Relaxed structures: Fm-3m CeO2(110) on P-4m2 InGaP2(112) [zincblende (110)]

2 cells of CeO2(110) on 1 of InGaP2(112), with [001] along [1-10]; the film is strained by +4.6% and +3.9% in the plane and −3.7% along its normal. The learned potential PET-MAD placed the film on the substrate, for up to three pairs of terminations. DFT then relaxed up to 6 Å on each side of the interface, with the rest of the substrate held and the rest of the film rigid, and the same atoms of each slab alone.

The interface (20 Ce, 11 Ga, 11 In, 40 O and 22 P atoms), relaxed in r2SCAN+rVV10:
104
Lattice="5.6352 0 0 0 8.0219 0 0 0 53.76" pbc="T T F"
P 4.179 1.657 7.432
P 3.953 5.893 7.587
In 5.257 3.819 8.095
Ga 5.234 7.747 8.16
In 2.818 1.778 9.608
Ga 2.808 5.791 9.684
P 1.402 7.706 9.651
P 1.413 3.874 9.828
P 4.22 5.732 11.631
P 4.183 1.892 11.781
Ga 5.616 3.798 11.752
In 5.619 7.838 11.756
P 1.409 3.742 13.647
Ga 2.818 1.822 13.732
In 2.818 5.833 13.732
P 1.409 7.925 13.816
P 4.226 1.762 15.652
In 0 3.854 15.737
Ga 0 7.865 15.737
P 4.226 5.945 15.822
In 2.818 1.875 17.742
Ga 2.818 5.886 17.742
P 1.409 7.805 17.657
P 1.409 3.966 17.827
Ga 0 3.906 19.747
P 4.226 5.826 19.663
In 0 7.917 19.747
P 4.226 1.987 19.832
P 1.409 3.846 21.668
P 1.409 0.007 21.838
Ga 2.818 1.927 21.753
In 2.818 5.938 21.753
P 4.227 1.859 23.658
In 0.012 3.944 23.788
P 4.251 6.049 23.813
Ga 0.016 7.974 23.779
In 2.822 1.98 25.747
Ga 2.818 5.981 25.697
P 1.409 7.895 25.722
P 1.411 4.079 25.894
P 4.072 5.887 27.666
In 5.455 7.948 27.736
P 4.281 2.109 27.792
Ga 5.538 4.069 27.783
O 0.76 4.109 29.471
O 0.824 7.942 29.628
Ce 2.301 1.985 29.935
Ce 2.251 6.009 29.946
O 3.447 0 30.051
O 3.365 3.993 30.129
O 0.876 2.028 31.569
Ce 4.978 4.01 31.613
O 0.858 5.979 31.637
Ce 4.995 8.007 31.604
O 3.712 1.982 31.728
O 3.703 6.02 31.726
O 0.762 0.006 33.478
Ce 2.212 1.997 33.535
O 0.748 3.987 33.496
O 3.57 4.004 33.514
Ce 2.217 6.009 33.539
O 3.572 8.011 33.53
O 0.795 1.996 35.353
O 3.614 1.997 35.353
Ce 5.023 4.003 35.353
O 0.795 6.008 35.353
O 3.614 6.008 35.353
Ce 5.023 8.014 35.353
Ce 2.205 1.998 37.2
O 0.796 4.003 37.2
O 3.613 4.002 37.2
Ce 2.205 6.009 37.2
O 0.796 8.014 37.2
O 3.613 8.013 37.2
O 0.795 1.996 39.047
O 3.614 1.997 39.047
Ce 5.023 4.003 39.046
O 0.795 6.008 39.047
O 3.614 6.008 39.047
Ce 5.023 8.014 39.046
Ce 2.205 1.998 40.893
O 0.796 4.003 40.894
O 3.613 4.002 40.894
Ce 2.205 6.009 40.893
O 0.796 8.014 40.894
O 3.613 8.013 40.894
O 0.79 1.995 42.72
O 3.62 1.997 42.72
Ce 5.023 4.009 42.665
O 0.79 6.006 42.72
O 3.62 6.008 42.72
Ce 5.023 8.02 42.665
O 0.782 3.999 44.565
O 3.613 4.003 44.569
O 0.782 8.01 44.565
O 3.613 8.014 44.569
Ce 2.205 1.999 44.716
Ce 2.205 6.01 44.716
Ce 5.021 4.008 46.209
Ce 5.021 8.019 46.209
O 0.689 1.99 46.335
O 3.729 1.999 46.336
O 0.689 6.001 46.335
O 3.729 6.01 46.336

The strained slab of Fm-3m CeO2(110) alone (20 Ce and 40 O atoms), relaxed in r2SCAN+rVV10:
60
Lattice="5.6352 0 0 0 8.0219 0 0 0 30.24" pbc="T T F"
O 0.886 0.003 6.904
O 0.848 3.928 6.865
O 3.464 4.009 6.901
O 3.502 7.933 6.862
Ce 2.15 2.111 7.017
Ce 2.207 6.12 7.016
Ce 4.986 4.003 8.561
Ce 5.008 8.014 8.56
O 0.768 2.015 8.695
O 3.573 1.993 8.653
O 0.786 6.007 8.655
O 3.591 6.022 8.694
O 3.585 0.004 10.533
O 0.764 4.016 10.532
O 3.573 3.993 10.521
O 0.775 8.005 10.521
Ce 2.186 1.992 10.573
Ce 2.175 6.003 10.573
O 0.772 1.997 12.37
O 3.59 1.998 12.369
Ce 4.999 4.003 12.369
O 0.772 6.008 12.37
O 3.59 6.008 12.369
Ce 4.999 8.014 12.369
Ce 2.181 1.998 14.216
O 0.772 4.003 14.216
O 3.589 4.002 14.217
Ce 2.181 6.009 14.216
O 0.772 8.014 14.216
O 3.589 8.013 14.217
O 0.772 1.997 16.064
O 3.59 1.998 16.063
Ce 4.999 4.003 16.063
O 0.772 6.008 16.064
O 3.59 6.008 16.063
Ce 4.999 8.014 16.063
Ce 2.181 1.998 17.91
O 0.772 4.003 17.91
O 3.589 4.002 17.911
Ce 2.181 6.009 17.91
O 0.772 8.014 17.91
O 3.589 8.013 17.911
O 0.766 1.995 19.737
O 3.597 1.997 19.737
Ce 4.999 4.009 19.681
O 0.766 6.006 19.737
O 3.597 6.008 19.737
Ce 4.999 8.02 19.681
O 0.759 3.999 21.581
O 3.589 4.004 21.586
O 0.759 8.011 21.581
O 3.589 8.014 21.586
Ce 2.181 1.999 21.733
Ce 2.181 6.01 21.733
Ce 4.997 4.008 23.226
Ce 4.997 8.02 23.226
O 0.665 1.99 23.351
O 3.705 1.999 23.353
O 0.665 6.001 23.351
O 3.705 6.01 23.353
